Relaxed surfaces of CsLi2AlAs2 (Ibam)

Miller indices refer to the conventional cell with roughly a = 6.2 Å, b = 28.7 Å, c = 6.2 Å. A slab's termination, or an adsorbate's site, needn't be the most stable one. Unless it was free, the lattice is the bulk crystal's, which may come from another functional.

A (010) slab (4 Al, 8 As, 4 Cs and 8 Li atoms), relaxed in r2SCAN+rVV10:
24
Lattice="6.1487 0 0 0 6.2037 0 0 0 28.3505" pbc="T T F"
Cs 0 1.682 8.156
Cs 3.074 4.522 8.156
As 3.074 1.385 9.842
As 0 4.818 9.842
Al 1.537 0 11.23
Al 4.612 0 11.23
Li 1.537 3.102 11.224
Li 4.612 3.102 11.224
As 0 1.447 12.599
As 3.074 4.756 12.599
Li 1.537 0 14.175
Li 4.612 0 14.175
Li 1.537 3.102 14.175
Li 4.612 3.102 14.175
As 3.074 1.447 15.752
As 0 4.756 15.752
Al 1.537 0 17.121
Al 4.612 0 17.121
Li 1.537 3.102 17.127
Li 4.612 3.102 17.127
As 0 1.385 18.508
As 3.074 4.818 18.508
Cs 3.074 1.682 20.195
Cs 0 4.522 20.195

A (010) slab (8 Al, 16 As, 8 Cs and 16 Li atoms), relaxed in r2SCAN+rVV10 with the first 28 atoms held:
48
Lattice="6.1487 0 0 0 6.2037 0 0 0 42.876" pbc="T T F"
Li 1.537 0 14.175
Li 4.612 0 14.175
Li 1.537 3.102 14.175
Li 4.612 3.102 14.175
As 3.074 1.445 15.755
As 0 4.759 15.755
Al 1.537 0 17.127
Al 4.612 0 17.127
Li 1.537 3.102 17.119
Li 4.612 3.102 17.119
As 0 1.381 18.517
As 3.074 4.822 18.517
Cs 3.074 1.713 20.16
Cs 0 4.491 20.16
Cs 0 1.389 22.715
Cs 3.074 4.815 22.715
As 3.074 1.72 24.358
As 0 4.483 24.358
Al 1.537 3.102 25.749
Al 4.612 3.102 25.749
Li 1.537 0 25.757
Li 4.612 0 25.757
As 0 1.657 27.121
As 3.074 4.547 27.121
Li 1.537 0 28.701
Li 4.612 0 28.701
Li 1.537 3.102 28.701
Li 4.612 3.102 28.701
Cs 0 1.682 8.156
Cs 3.074 4.522 8.156
As 3.074 1.385 9.842
As 0 4.818 9.842
Al 1.537 0 11.23
Al 4.612 0 11.23
Li 1.537 3.102 11.224
Li 4.612 3.102 11.224
As 0 1.447 12.599
As 3.074 4.756 12.599
As 3.074 1.654 30.277
As 0 4.549 30.277
Al 1.537 3.102 31.646
Al 4.612 3.102 31.646
Li 1.537 0 31.652
Li 4.612 0 31.652
As 0 1.717 33.034
As 3.074 4.487 33.034
Cs 3.074 1.42 34.72
Cs 0 4.784 34.72
